Relaxed surfaces of GaRuO4 (P21/c)

Miller indices refer to the conventional cell with roughly a = 5.5 Å, b = 4.6 Å, c = 5.5 Å, beta = 112.5°. A slab's termination, or an adsorbate's site, needn't be the most stable one. Unless it was free, the lattice is the bulk crystal's, which may come from another functional.

A (11-1) slab with NH3 added as an adsorbate (12 Ga, 3 H, 1 N, 48 O and 12 Ru atoms, net moment 0.8 μB), relaxed in r2SCAN with the first 24 atoms held:
76
Lattice="7.0921 0 0 -2.0368 10.8709 0 0 0 23.3732" pbc="T T F"
O 0.29 8.213 5.93
O 4.877 2.754 6.004
O 6.06 5.419 6.026
O 1.521 10.832 6.026
O 2.715 8.67 7.014
Ru 0.889 9.487 6.979
O -0.913 10.368 7.002
O 6.004 0.506 7.078
O 2.387 2.236 7.073
O 0.181 3.248 7.104
Ru 5.466 4.071 7.102
O 3.666 4.937 7.087
O 1.45 5.948 7.067
O 4.932 7.675 7.08
Ga 4.206 1.416 7.31
Ru 1.929 4.097 7.294
Ga -0.375 6.78 7.289
Ru 4.45 9.531 7.273
Ga 0.645 1.381 7.397
Ga 3.195 6.802 7.4
O 0.297 8.221 8.44
O 4.834 2.738 8.526
O -0.993 5.418 8.519
O 1.499 10.815 8.459
O 4.477 9.513 9.133
O 0.63 1.393 9.225
O 1.953 4.086 9.154
O 3.166 6.839 9.234
O 5.336 0.74 10.417
O 3.04 1.822 10.417
Ga 1.28 2.694 10.438
Ru 2.554 5.43 10.443
O 0.794 6.201 10.432
O 5.597 7.278 10.412
O -0.269 10.076 10.443
Ru -2.033 10.847 10.425
Ru 1.513 10.839 10.435
Ga 4.818 2.697 10.465
O -0.489 3.567 10.48
O 4.303 4.659 10.459
Ru -0.997 5.416 10.47
Ga 0.265 8.142 10.458
Ga 3.799 8.1 10.498
O 2.034 8.992 10.46
O 1.926 3.999 11.638
O 4.458 9.44 11.64
O 0.597 1.305 11.728
O 3.153 6.741 11.77
O 4.807 2.679 12.407
O -1.012 5.425 12.416
O 0.232 8.115 12.416
O 1.516 10.853 12.386
Ga 1.901 4.024 13.462
Ga 4.439 9.466 13.468
Ru 0.623 1.308 13.592
Ga 5.433 4.024 13.677
Ru 3.142 6.749 13.7
Ga 0.883 9.453 13.651
O 5.979 0.473 13.792
Ru 4.181 1.33 13.784
O 2.374 2.145 13.785
O 0.17 3.161 13.819
O 3.612 4.878 13.836
O 1.397 5.892 13.772
Ru -0.388 6.771 13.801
O 4.912 7.605 13.821
O 2.708 8.629 13.782
O -0.937 10.333 13.841
O 4.773 2.62 14.917
O -1.001 5.441 14.901
O 0.269 8.042 14.94
O 1.548 10.868 14.872
N 3.012 6.821 15.832
H 2.103 7.237 16.039
H 3.075 5.89 16.23
H 3.756 7.391 16.219

A (11-1) slab (12 Ga, 48 O and 12 Ru atoms), relaxed in r2SCAN with the first 24 atoms held:
72
Lattice="7.0921 0 0 -2.0368 10.8709 0 0 0 23.3732" pbc="T T F"
O 0.29 8.213 5.93
O 4.877 2.754 6.004
O 6.06 5.419 6.026
O 1.521 10.832 6.026
O 2.715 8.67 7.014
Ru 0.889 9.487 6.979
O -0.913 10.368 7.002
O 6.004 0.506 7.078
O 2.387 2.236 7.073
O 0.181 3.248 7.104
Ru 5.466 4.071 7.102
O 3.666 4.937 7.087
O 1.45 5.948 7.067
O 4.932 7.675 7.08
Ga 4.206 1.416 7.31
Ru 1.929 4.097 7.294
Ga -0.375 6.78 7.289
Ru 4.45 9.531 7.273
Ga 0.645 1.381 7.397
Ga 3.195 6.802 7.4
O 0.297 8.221 8.44
O 4.834 2.738 8.526
O -0.993 5.418 8.519
O 1.499 10.815 8.459
O 4.483 9.519 9.134
O 0.635 1.39 9.231
O 1.963 4.094 9.157
O 3.17 6.841 9.234
O 5.337 0.731 10.413
O 3.038 1.823 10.413
Ga 1.283 2.699 10.447
Ga 4.829 2.699 10.448
O 0.795 6.212 10.429
O 5.593 7.289 10.419
Ga 0.263 8.136 10.448
Ga 3.812 8.136 10.445
Ru 1.514 10.843 10.429
Ru -2.028 10.851 10.44
O -0.471 3.576 10.479
O 4.323 4.669 10.484
Ru -0.982 5.424 10.466
Ru 2.559 5.421 10.453
O 2.028 8.981 10.475
O -0.264 10.061 10.465
O 0.602 1.307 11.736
O 1.931 4.01 11.66
O 4.453 9.432 11.658
O 3.139 6.753 11.759
O 4.828 2.662 12.371
O -0.964 5.452 12.436
O 1.519 10.852 12.377
O 0.228 8.055 12.451
Ga 1.919 4.022 13.493
Ga 4.425 9.471 13.49
Ru 0.637 1.304 13.599
Ga 5.452 3.984 13.592
Ru 3.174 6.741 13.621
Ga 0.901 9.491 13.61
O 5.99 0.468 13.803
Ru 4.19 1.33 13.791
O 2.383 2.152 13.79
O 0.18 3.169 13.821
O 3.652 4.893 13.812
O 2.693 8.6 13.809
O -0.924 10.324 13.828
O 1.441 5.902 13.887
Ru -0.359 6.779 13.907
O 4.908 7.601 13.877
O 4.779 2.646 14.893
O 6.069 5.456 14.871
O 1.561 10.855 14.87
O 0.269 8.048 14.952

A (11-1) slab with O added as an adsorbate (12 Ga, 49 O and 12 Ru atoms, net moment 2.7 μB), relaxed in RPBE with the first 44 atoms held:
73
Lattice="7.2058 0 0 -2.0205 11.0962 0 0 0 23.5545" pbc="T T F"
O 4.971 2.874 5.935
O 0.358 8.422 5.935
O 6.136 5.539 6.045
O 1.522 11.087 6.045
O 6.095 0.516 7.045
O 1.482 6.064 7.045
O 2.405 2.31 7.063
O 0.176 3.351 7.116
Ru 5.536 4.153 7.063
O 3.714 5.017 7.107
O 4.998 7.858 7.063
O 2.769 8.899 7.116
Ru 0.922 9.701 7.063
O -0.899 10.565 7.107
Ga 4.248 1.422 7.274
Ga -0.365 6.97 7.274
Ga 0.641 1.416 7.385
Ru 1.95 4.193 7.38
Ga 3.234 6.964 7.385
Ru 4.542 9.741 7.38
O 4.928 2.803 8.486
O 0.314 8.351 8.486
O 6.16 5.515 8.595
O 1.547 11.063 8.595
O 1.97 4.201 9.204
O 4.563 9.749 9.204
O 0.621 1.413 9.297
O 3.214 6.961 9.297
O 5.412 0.783 10.508
O 3.095 1.899 10.495
Ga 1.282 2.768 10.527
Ga 4.884 2.768 10.527
O 4.357 4.754 10.547
Ru 2.578 5.543 10.527
Ru 6.181 5.543 10.527
O 0.799 6.332 10.508
O 5.688 7.448 10.495
Ga 0.271 8.317 10.527
Ga 3.874 8.317 10.527
O -0.257 10.302 10.547
Ru 1.568 11.091 10.527
Ru 5.171 11.091 10.527
O -0.532 3.638 10.56
O 2.06 9.186 10.56
O 1.943 4.125 11.746
O 4.539 9.673 11.746
O 0.543 1.254 11.775
O 3.188 6.885 11.847
O 3.635 0.02 12.461
O -1.011 5.562 12.453
O 4.799 2.74 12.571
O 0.233 8.293 12.565
Ga 1.898 4.103 13.638
Ga 4.54 9.689 13.645
Ru 3.204 6.893 13.672
Ga 5.497 4.108 13.794
Ga 0.918 9.663 13.783
O 1.433 6.06 13.927
O 4.984 7.739 13.919
O 6.097 0.536 14.021
Ru 4.23 1.374 13.97
O 2.341 2.163 13.991
O 0.149 3.196 13.978
O 3.652 5.014 14.002
Ru -0.38 6.929 13.975
O 2.77 8.782 13.976
O -0.933 10.596 14.01
Ru 0.617 1.349 14.438
O -0.988 5.535 14.996
O 1.619 11.089 15.012
O 4.784 2.657 15.115
O 0.188 8.213 15.104
O 0.626 1.367 16.098

A (11-1) slab with CO added as an adsorbate (1 C, 12 Ga, 49 O and 12 Ru atoms, net moment 1.1 μB), relaxed in RPBE with the first 44 atoms held:
74
Lattice="7.2058 0 0 -2.0205 11.0962 0 0 0 23.5545" pbc="T T F"
O 4.971 2.874 5.935
O 0.358 8.422 5.935
O 6.136 5.539 6.045
O 1.522 11.087 6.045
O 6.095 0.516 7.045
O 1.482 6.064 7.045
O 2.405 2.31 7.063
O 0.176 3.351 7.116
Ru 5.536 4.153 7.063
O 3.714 5.017 7.107
O 4.998 7.858 7.063
O 2.769 8.899 7.116
Ru 0.922 9.701 7.063
O -0.899 10.565 7.107
Ga 4.248 1.422 7.274
Ga -0.365 6.97 7.274
Ga 0.641 1.416 7.385
Ru 1.95 4.193 7.38
Ga 3.234 6.964 7.385
Ru 4.542 9.741 7.38
O 4.928 2.803 8.486
O 0.314 8.351 8.486
O 6.16 5.515 8.595
O 1.547 11.063 8.595
O 1.97 4.201 9.204
O 4.563 9.749 9.204
O 0.621 1.413 9.297
O 3.214 6.961 9.297
O 5.412 0.783 10.508
O 3.095 1.899 10.495
Ga 1.282 2.768 10.527
Ga 4.884 2.768 10.527
O 4.357 4.754 10.547
Ru 2.578 5.543 10.527
Ru 6.181 5.543 10.527
O 0.799 6.332 10.508
O 5.688 7.448 10.495
Ga 0.271 8.317 10.527
Ga 3.874 8.317 10.527
O -0.257 10.302 10.547
Ru 1.568 11.091 10.527
Ru 5.171 11.091 10.527
O -0.532 3.638 10.56
O 2.06 9.186 10.56
O 1.933 4.132 11.75
O 4.545 9.659 11.757
O 0.591 1.286 11.884
O 3.177 6.889 11.855
O 3.556 0.018 12.455
O -1.017 5.587 12.46
O 4.817 2.762 12.556
O 0.221 8.32 12.565
Ga 4.345 9.692 13.612
Ga 1.914 4.188 13.652
Ru 3.21 6.882 13.688
Ga 1.027 9.6 13.741
Ru 0.529 1.515 13.769
Ga 5.458 4.144 13.788
O 5.951 0.548 13.88
Ru 4.163 1.419 13.949
O 2.338 2.294 13.945
O 4.963 7.753 13.921
O 0.117 3.341 14.007
O 3.671 5.019 14
O 1.432 6.076 13.961
Ru -0.414 6.938 13.998
O 2.742 8.785 14.038
O -1.058 10.396 14.242
O 3.493 0.021 14.952
O 6.175 5.573 15.028
O 4.775 2.662 15.102
O 0.208 8.195 15.109
C 0.882 0.2 15.242
O 0.86 0.175 16.431

A (11-1) slab with CO added as an adsorbate (1 C, 12 Ga, 49 O and 12 Ru atoms, net moment 0.4 μB), relaxed in RPBE with the first 44 atoms held:
74
Lattice="7.2058 0 0 -2.0205 11.0962 0 0 0 23.5545" pbc="T T F"
O 4.971 2.874 5.935
O 0.358 8.422 5.935
O 6.136 5.539 6.045
O 1.522 11.087 6.045
O 6.095 0.516 7.045
O 1.482 6.064 7.045
O 2.405 2.31 7.063
O 0.176 3.351 7.116
Ru 5.536 4.153 7.063
O 3.714 5.017 7.107
O 4.998 7.858 7.063
O 2.769 8.899 7.116
Ru 0.922 9.701 7.063
O -0.899 10.565 7.107
Ga 4.248 1.422 7.274
Ga -0.365 6.97 7.274
Ga 0.641 1.416 7.385
Ru 1.95 4.193 7.38
Ga 3.234 6.964 7.385
Ru 4.542 9.741 7.38
O 4.928 2.803 8.486
O 0.314 8.351 8.486
O 6.16 5.515 8.595
O 1.547 11.063 8.595
O 1.97 4.201 9.204
O 4.563 9.749 9.204
O 0.621 1.413 9.297
O 3.214 6.961 9.297
O 5.412 0.783 10.508
O 3.095 1.899 10.495
Ga 1.282 2.768 10.527
Ga 4.884 2.768 10.527
O 4.357 4.754 10.547
Ru 2.578 5.543 10.527
Ru 6.181 5.543 10.527
O 0.799 6.332 10.508
O 5.688 7.448 10.495
Ga 0.271 8.317 10.527
Ga 3.874 8.317 10.527
O -0.257 10.302 10.547
Ru 1.568 11.091 10.527
Ru 5.171 11.091 10.527
O -0.532 3.638 10.56
O 2.06 9.186 10.56
O 1.953 4.135 11.738
O 4.527 9.662 11.741
O 0.59 1.337 11.865
O 3.184 6.883 11.851
O 3.603 0.014 12.452
O -1.008 5.579 12.456
O 4.841 2.743 12.558
O 0.24 8.259 12.566
Ga 1.923 4.13 13.638
Ga 4.507 9.655 13.638
Ru 3.203 6.89 13.673
Ru 0.609 1.338 13.814
Ga 5.536 4.108 13.776
Ga 0.891 9.666 13.773
O 6.015 0.485 13.911
O 2.421 2.209 13.893
O 0.168 3.293 13.922
O 4.976 7.728 13.935
O -0.952 10.501 13.947
Ru 4.232 1.384 13.957
O 3.676 5.023 14.007
O 1.44 6.07 13.952
Ru -0.382 6.93 13.995
O 2.743 8.769 13.993
O 3.583 0.024 15
O -0.994 5.554 15.016
O 4.844 2.642 15.104
O 0.187 8.203 15.124
C 0.62 1.359 15.87
O 0.621 1.354 17.009

A (11-1) slab with CO added as an adsorbate (1 C, 12 Ga, 49 O and 12 Ru atoms, net moment 0.3 μB), relaxed in RPBE with the first 44 atoms held:
74
Lattice="7.2058 0 0 -2.0205 11.0962 0 0 0 23.5545" pbc="T T F"
O 4.971 2.874 5.935
O 0.358 8.422 5.935
O 6.136 5.539 6.045
O 1.522 11.087 6.045
O 6.095 0.516 7.045
O 1.482 6.064 7.045
O 2.405 2.31 7.063
O 0.176 3.351 7.116
Ru 5.536 4.153 7.063
O 3.714 5.017 7.107
O 4.998 7.858 7.063
O 2.769 8.899 7.116
Ru 0.922 9.701 7.063
O -0.899 10.565 7.107
Ga 4.248 1.422 7.274
Ga -0.365 6.97 7.274
Ga 0.641 1.416 7.385
Ru 1.95 4.193 7.38
Ga 3.234 6.964 7.385
Ru 4.542 9.741 7.38
O 4.928 2.803 8.486
O 0.314 8.351 8.486
O 6.16 5.515 8.595
O 1.547 11.063 8.595
O 1.97 4.201 9.204
O 4.563 9.749 9.204
O 0.621 1.413 9.297
O 3.214 6.961 9.297
O 5.412 0.783 10.508
O 3.095 1.899 10.495
Ga 1.282 2.768 10.527
Ga 4.884 2.768 10.527
O 4.357 4.754 10.547
Ru 2.578 5.543 10.527
Ru 6.181 5.543 10.527
O 0.799 6.332 10.508
O 5.688 7.448 10.495
Ga 0.271 8.317 10.527
Ga 3.874 8.317 10.527
O -0.257 10.302 10.547
Ru 1.568 11.091 10.527
Ru 5.171 11.091 10.527
O -0.532 3.638 10.56
O 2.06 9.186 10.56
O 0.646 1.306 11.845
O 1.957 4.103 11.756
O 4.477 9.644 11.789
O 3.147 6.889 11.91
O 3.681 0.038 12.497
O -0.961 5.536 12.518
O 4.84 2.744 12.585
O 0.057 8.379 12.643
Ga 5.509 9.153 13.203
Ga 0.971 9.765 13.645
Ru 0.666 1.337 13.715
Ga 1.997 4.013 13.65
Ga 5.583 4.074 13.824
Ru 3.223 6.768 13.773
O 6.122 0.678 13.858
Ru 4.403 1.401 13.916
O 2.466 2.109 14.003
O 0.21 3.213 13.951
O 3.721 4.934 13.981
O 1.478 5.931 14.044
O 5.009 7.556 14.033
O -0.771 10.54 14.048
Ru -0.335 6.704 14.153
O 2.6 8.8 14.218
O 4.844 2.659 15.141
O -0.952 5.367 15.195
O 0.151 7.995 15.238
O 1.955 10.7 15.172
C 2.866 9.689 15.272
O 3.727 9.546 16.1

A (11-1) slab (12 Ga, 48 O and 12 Ru atoms, net moment 0.1 μB), relaxed in RPBE with the first 44 atoms held:
72
Lattice="7.2058 0 0 -2.0205 11.0962 0 0 0 23.5545" pbc="T T F"
O 4.971 2.874 5.935
O 0.358 8.422 5.935
O 6.136 5.539 6.045
O 1.522 11.087 6.045
O 6.095 0.516 7.045
O 1.482 6.064 7.045
O 2.405 2.31 7.063
O 0.176 3.351 7.116
Ru 5.536 4.153 7.063
O 3.714 5.017 7.107
O 4.998 7.858 7.063
O 2.769 8.899 7.116
Ru 0.922 9.701 7.063
O -0.899 10.565 7.107
Ga 4.248 1.422 7.274
Ga -0.365 6.97 7.274
Ga 0.641 1.416 7.385
Ru 1.95 4.193 7.38
Ga 3.234 6.964 7.385
Ru 4.542 9.741 7.38
O 4.928 2.803 8.486
O 0.314 8.351 8.486
O 6.16 5.515 8.595
O 1.547 11.063 8.595
O 1.97 4.201 9.204
O 4.563 9.749 9.204
O 0.621 1.413 9.297
O 3.214 6.961 9.297
O 5.412 0.783 10.508
O 3.095 1.899 10.495
Ga 1.282 2.768 10.527
Ga 4.884 2.768 10.527
O 4.357 4.754 10.547
Ru 2.578 5.543 10.527
Ru 6.181 5.543 10.527
O 0.799 6.332 10.508
O 5.688 7.448 10.495
Ga 0.271 8.317 10.527
Ga 3.874 8.317 10.527
O -0.257 10.302 10.547
Ru 1.568 11.091 10.527
Ru 5.171 11.091 10.527
O -0.532 3.638 10.56
O 2.06 9.186 10.56
O 1.955 4.114 11.746
O 0.639 1.311 11.844
O 4.473 9.66 11.781
O 3.19 6.881 11.86
O -0.994 5.542 12.493
O 1.65 11.084 12.48
O 4.811 2.764 12.565
O 0.073 8.403 12.638
Ga -1.655 9.194 13.17
Ga 1.995 4.039 13.638
Ru 0.652 1.354 13.711
Ru 3.166 6.852 13.716
Ga 5.541 4.072 13.8
O 6.105 0.76 13.901
O 0.203 3.243 13.947
O 1.424 5.97 13.923
Ga 1.053 9.708 13.86
Ru 4.351 1.362 14
O 2.432 2.156 13.972
O 3.684 5.01 14.021
O 5.004 7.596 13.98
Ru -0.349 6.762 14.074
O -0.778 10.568 14.054
O 2.582 8.514 14.179
O 4.793 2.703 15.139
O -0.962 5.416 15.127
O 1.737 11.09 15.067
O 0.178 8.061 15.185

A (11-1) slab with CO added as an adsorbate (1 C, 12 Ga, 49 O and 12 Ru atoms), relaxed in r2SCAN with the first 24 atoms held:
74
Lattice="7.0921 0 0 -2.0368 10.8709 0 0 0 23.3732" pbc="T T F"
O 0.29 8.213 5.93
O 4.877 2.754 6.004
O 6.06 5.419 6.026
O 1.521 10.832 6.026
O 2.715 8.67 7.014
Ru 0.889 9.487 6.979
O -0.913 10.368 7.002
O 6.004 0.506 7.078
O 2.387 2.236 7.073
O 0.181 3.248 7.104
Ru 5.466 4.071 7.102
O 3.666 4.937 7.087
O 1.45 5.948 7.067
O 4.932 7.675 7.08
Ga 4.206 1.416 7.31
Ru 1.929 4.097 7.294
Ga -0.375 6.78 7.289
Ru 4.45 9.531 7.273
Ga 0.645 1.381 7.397
Ga 3.195 6.802 7.4
O 0.297 8.221 8.44
O 4.834 2.738 8.526
O -0.993 5.418 8.519
O 1.499 10.815 8.459
O 4.482 9.52 9.135
O 0.646 1.399 9.234
O 1.972 4.092 9.167
O 3.17 6.833 9.243
O 5.339 0.747 10.417
O 3.053 1.835 10.421
Ga 4.828 2.701 10.419
O 0.795 6.194 10.416
O 5.588 7.273 10.411
Ga 0.269 8.129 10.409
Ga 3.813 8.125 10.445
Ru 1.518 10.847 10.404
Ru -2.025 10.856 10.428
Ga 1.288 2.708 10.459
O -0.489 3.558 10.51
O 4.324 4.655 10.523
Ru -0.98 5.423 10.465
Ru 2.556 5.422 10.475
O 2.036 8.993 10.463
O -0.258 10.068 10.461
O 4.442 9.425 11.642
O 0.619 1.309 11.744
O 1.94 4.005 11.684
O 3.112 6.773 11.817
O 3.56 0.013 12.387
O 4.818 2.651 12.423
O 0.254 8.035 12.37
O -0.936 5.45 12.45
Ga 0.738 9.504 13.396
Ga 1.933 4.01 13.537
Ga 4.587 9.442 13.455
Ru 0.65 1.338 13.58
O 6.01 0.47 13.744
Ru 4.265 1.374 13.723
Ga 5.507 4.015 13.673
Ru 3.199 6.695 13.66
O 2.427 2.131 13.842
O 0.196 3.215 13.841
O 3.688 4.857 13.821
O 1.462 5.858 13.928
Ru -0.35 6.725 13.901
O 4.935 7.597 13.853
O -0.901 10.312 13.852
O 2.722 8.835 13.99
O 0.343 8.035 14.843
O 4.826 2.604 14.914
O -1.021 5.472 14.949
O 1.679 10.534 14.98
C 2.578 9.599 15.197
O 3.241 9.372 16.159

A (11-1) slab with CO added as an adsorbate (1 C, 12 Ga, 49 O and 12 Ru atoms, net moment 1.9 μB), relaxed in r2SCAN with the first 24 atoms held:
74
Lattice="7.0921 0 0 -2.0368 10.8709 0 0 0 23.3732" pbc="T T F"
O 0.29 8.213 5.93
O 4.877 2.754 6.004
O 6.06 5.419 6.026
O 1.521 10.832 6.026
O 2.715 8.67 7.014
Ru 0.889 9.487 6.979
O -0.913 10.368 7.002
O 6.004 0.506 7.078
O 2.387 2.236 7.073
O 0.181 3.248 7.104
Ru 5.466 4.071 7.102
O 3.666 4.937 7.087
O 1.45 5.948 7.067
O 4.932 7.675 7.08
Ga 4.206 1.416 7.31
Ru 1.929 4.097 7.294
Ga -0.375 6.78 7.289
Ru 4.45 9.531 7.273
Ga 0.645 1.381 7.397
Ga 3.195 6.802 7.4
O 0.297 8.221 8.44
O 4.834 2.738 8.526
O -0.993 5.418 8.519
O 1.499 10.815 8.459
O 4.486 9.516 9.135
O 0.639 1.394 9.227
O 1.958 4.091 9.158
O 3.173 6.845 9.242
O 5.345 0.742 10.399
O 3.039 1.827 10.403
Ga 1.269 2.71 10.434
Ga 4.819 2.699 10.44
O 0.796 6.206 10.415
O 5.596 7.286 10.406
Ga 0.27 8.137 10.429
Ru -2.021 10.847 10.428
Ru 1.526 10.858 10.423
O -0.498 3.564 10.504
O 4.321 4.654 10.492
Ru -0.985 5.432 10.453
Ru 2.563 5.432 10.452
Ga 3.795 8.1 10.518
O 2.029 8.997 10.49
O -0.255 10.075 10.469
O 1.923 3.996 11.644
O 4.463 9.452 11.647
O 0.598 1.307 11.736
O 3.149 6.748 11.799
O 3.592 0.037 12.395
O 4.786 2.596 12.407
O -0.965 5.462 12.418
O 0.229 8.057 12.41
Ga 1.906 4.036 13.473
Ga 5.426 4.041 13.529
Ga 0.937 9.447 13.518
Ga 4.448 9.47 13.484
Ru 0.641 1.31 13.594
Ru 3.183 6.744 13.718
O 0.134 3.173 13.795
O 3.646 4.81 13.795
O 4.953 7.639 13.837
O 2.716 8.68 13.793
O -0.885 10.332 13.801
O 6.008 0.479 13.868
Ru 4.199 1.345 13.884
O 2.37 2.158 13.852
O 1.413 5.87 13.851
Ru -0.352 6.778 13.879
O 3.553 0.023 14.858
O 4.822 2.608 14.933
O 6.013 5.495 14.865
O 0.347 8.027 14.914
C 3.226 6.733 15.774
O 3.252 6.712 16.898

A (11-1) slab with CO added as an adsorbate (1 C, 12 Ga, 49 O and 12 Ru atoms, net moment 2 μB), relaxed in r2SCAN with the first 24 atoms held:
74
Lattice="7.0921 0 0 -2.0368 10.8709 0 0 0 23.3732" pbc="T T F"
O 0.29 8.213 5.93
O 4.877 2.754 6.004
O 6.06 5.419 6.026
O 1.521 10.832 6.026
O 2.715 8.67 7.014
Ru 0.889 9.487 6.979
O -0.913 10.368 7.002
O 6.004 0.506 7.078
O 2.387 2.236 7.073
O 0.181 3.248 7.104
Ru 5.466 4.071 7.102
O 3.666 4.937 7.087
O 1.45 5.948 7.067
O 4.932 7.675 7.08
Ga 4.206 1.416 7.31
Ru 1.929 4.097 7.294
Ga -0.375 6.78 7.289
Ru 4.45 9.531 7.273
Ga 0.645 1.381 7.397
Ga 3.195 6.802 7.4
O 0.297 8.221 8.44
O 4.834 2.738 8.526
O -0.993 5.418 8.519
O 1.499 10.815 8.459
O 4.491 9.536 9.122
O 0.631 1.358 9.246
O 1.96 4.081 9.158
O 3.171 6.842 9.225
O 5.339 0.756 10.415
O 3.033 1.824 10.411
Ga 4.829 2.712 10.448
Ru 2.561 5.422 10.439
O 0.797 6.214 10.415
O 5.593 7.301 10.416
Ga 0.274 8.135 10.44
Ga 3.821 8.141 10.418
Ru 1.523 10.851 10.427
Ru 0.028 0.016 10.482
Ga 1.275 2.689 10.511
O -0.467 3.573 10.481
O 4.328 4.674 10.477
Ru -0.979 5.431 10.466
O 2.045 8.99 10.47
O -0.249 10.058 10.475
O 4.466 9.484 11.632
O 1.945 4.03 11.656
O 3.147 6.767 11.736
O 0.601 1.296 11.772
O 4.828 2.672 12.374
O -0.955 5.464 12.424
O 0.235 8.047 12.437
O 1.534 10.862 12.371
Ga 1.933 4.04 13.495
Ga 4.419 9.479 13.502
Ga 5.499 3.991 13.586
Ru 3.181 6.752 13.596
Ga 0.873 9.506 13.597
O 5.969 0.456 13.795
Ru 0.655 1.31 13.751
Ru 4.203 1.342 13.786
O 2.431 2.183 13.755
O 0.211 3.24 13.817
O 3.676 4.911 13.808
O 4.91 7.606 13.845
O 2.68 8.617 13.79
O -0.94 10.252 13.805
O 1.453 5.929 13.875
Ru -0.348 6.797 13.9
O 3.54 0.032 14.861
O 4.84 2.627 14.89
O -1.007 5.478 14.869
O 0.264 8.053 14.965
C 0.757 1.293 15.746
O 0.821 1.27 16.87

A (11-1) slab (12 Ga, 48 O and 12 Ru atoms, net moment 1.9 μB), relaxed in r2SCAN with the first 24 atoms held:
72
Lattice="7.0921 0 0 -2.0368 10.8709 0 0 0 23.3732" pbc="T T F"
O 0.29 8.213 5.93
O 4.877 2.754 6.004
O 6.06 5.419 6.026
O 1.521 10.832 6.026
O 2.715 8.67 7.014
Ru 0.889 9.487 6.979
O -0.913 10.368 7.002
O 6.004 0.506 7.078
O 2.387 2.236 7.073
O 0.181 3.248 7.104
Ru 5.466 4.071 7.102
O 3.666 4.937 7.087
O 1.45 5.948 7.067
O 4.932 7.675 7.08
Ga 4.206 1.416 7.31
Ru 1.929 4.097 7.294
Ga -0.375 6.78 7.289
Ru 4.45 9.531 7.273
Ga 0.645 1.381 7.397
Ga 3.195 6.802 7.4
O 0.297 8.221 8.44
O 4.834 2.738 8.526
O -0.993 5.418 8.519
O 1.499 10.815 8.459
O 4.488 9.523 9.136
O 0.639 1.395 9.232
O 1.954 4.088 9.159
O 3.17 6.844 9.236
O 5.345 0.742 10.402
O 3.038 1.831 10.406
Ga 1.269 2.711 10.449
Ga 4.82 2.701 10.442
Ru 2.556 5.421 10.449
O 0.792 6.209 10.414
O 5.592 7.292 10.402
Ga 0.27 8.137 10.435
Ru -2.019 10.851 10.44
Ru 1.525 10.861 10.424
O -0.496 3.568 10.509
O 4.321 4.653 10.496
Ru -0.987 5.435 10.457
Ga 3.81 8.137 10.46
O 2.032 8.996 10.49
O -0.254 10.073 10.476
O 0.599 1.31 11.741
O 1.926 4.003 11.662
O 4.46 9.446 11.66
O 3.146 6.754 11.76
O 3.59 0.037 12.395
O 4.788 2.597 12.408
O -0.967 5.473 12.42
O 0.226 8.044 12.416
Ga 1.911 4.05 13.503
Ga 5.43 4.045 13.524
Ga 0.934 9.445 13.511
Ga 4.44 9.455 13.505
Ru 0.643 1.309 13.601
Ru 3.181 6.746 13.595
O 0.137 3.173 13.795
O 3.659 4.843 13.815
O 2.699 8.651 13.809
O -0.886 10.329 13.799
O 6.01 0.477 13.871
Ru 4.2 1.348 13.888
O 2.371 2.163 13.859
O 1.444 5.897 13.89
Ru -0.353 6.785 13.915
O 4.921 7.618 13.886
O 3.569 0.014 14.851
O 4.806 2.618 14.934
O -1.015 5.457 14.867
O 0.285 8.061 14.934

A (100) slab (16 Ga, 64 O and 16 Ru atoms), relaxed in r2SCAN with the first 56 atoms held:
96
Lattice="5.4511 0 0 0 9.074 0 0 0 34.4672" pbc="T T F"
O 4.993 0.876 12.222
O 2.267 1.393 12.222
O 4.993 5.413 12.222
O 2.267 5.93 12.222
Ga 1.126 0 13.017
Ga 3.852 2.269 13.017
Ga 1.126 4.537 13.017
Ga 3.852 6.806 13.017
O 5.436 3.144 13.812
O 2.711 3.661 13.812
O 5.436 7.681 13.812
O 2.711 8.198 13.812
O 1.238 0.914 14.772
O 3.964 1.354 14.772
O 1.238 5.451 14.772
O 3.964 5.891 14.772
Ru 2.771 0 15.523
Ru 0.045 2.269 15.523
Ru 2.771 4.537 15.523
Ru 0.045 6.806 15.523
O 1.577 3.183 16.274
O 4.303 3.623 16.274
O 1.577 7.72 16.274
O 4.303 8.16 16.274
O 2.83 0.876 17.234
O 0.105 1.393 17.234
O 2.83 5.413 17.234
O 0.105 5.93 17.234
Ga 4.415 0 18.029
Ga 1.689 2.269 18.029
Ga 4.415 4.537 18.029
Ga 1.689 6.806 18.029
O 3.274 3.144 18.824
O 0.548 3.661 18.824
O 3.274 7.681 18.824
O 0.548 8.198 18.824
O 4.527 0.914 19.784
O 1.801 1.354 19.784
O 4.527 5.451 19.784
O 1.801 5.891 19.784
Ru 0.608 0 20.535
Ru 3.334 2.269 20.535
Ru 0.608 4.537 20.535
Ru 3.334 6.806 20.535
O 4.866 3.183 21.286
O 2.141 3.623 21.286
O 4.866 7.72 21.286
O 2.141 8.16 21.286
O 0.668 0.876 22.245
O 3.393 1.393 22.245
O 0.668 5.413 22.245
O 3.393 5.93 22.245
Ga 2.252 0 23.041
Ga 4.978 2.269 23.041
Ga 2.252 4.537 23.041
Ga 4.978 6.806 23.041
O 4.407 1.229 7.15
O 1.681 5.576 7.15
Ga 0.806 6.817 8.132
Ga 3.532 9.062 8.132
Ga 5.431 2.317 8.21
Ga 2.705 4.488 8.21
O 1.785 2.934 8.517
O 4.51 3.872 8.517
O 2.219 7.894 8.702
O 4.944 7.986 8.702
O 0.56 1.306 9.745
O 3.285 5.5 9.745
O 3.418 0.923 9.802
O 0.693 5.882 9.802
Ru 2.095 2.245 10.494
Ru 4.821 4.56 10.494
Ru 2.195 6.831 10.569
Ru 4.921 9.048 10.569
O 3.686 3.195 11.216
O 0.96 3.611 11.216
O 3.733 7.71 11.281
O 1.007 8.17 11.281
O 1.103 3.15 23.78
O 3.829 3.649 23.808
O 1.124 7.625 23.811
O 3.85 8.274 23.857
O 2.366 0.972 24.765
O 5.141 1.366 24.775
O 2.39 5.436 24.776
O 5.076 5.901 24.775
Ru 1.314 2.397 25.5
Ru 3.981 4.448 25.479
Ru 4.046 0.064 25.571
Ru 1.274 6.801 25.61
O 5.43 3.514 26.141
O 2.75 7.659 26.116
O 0.055 8.203 26.129
O 2.747 3.293 26.286
O 3.544 0.869 26.966
O 0.854 5.846 26.959
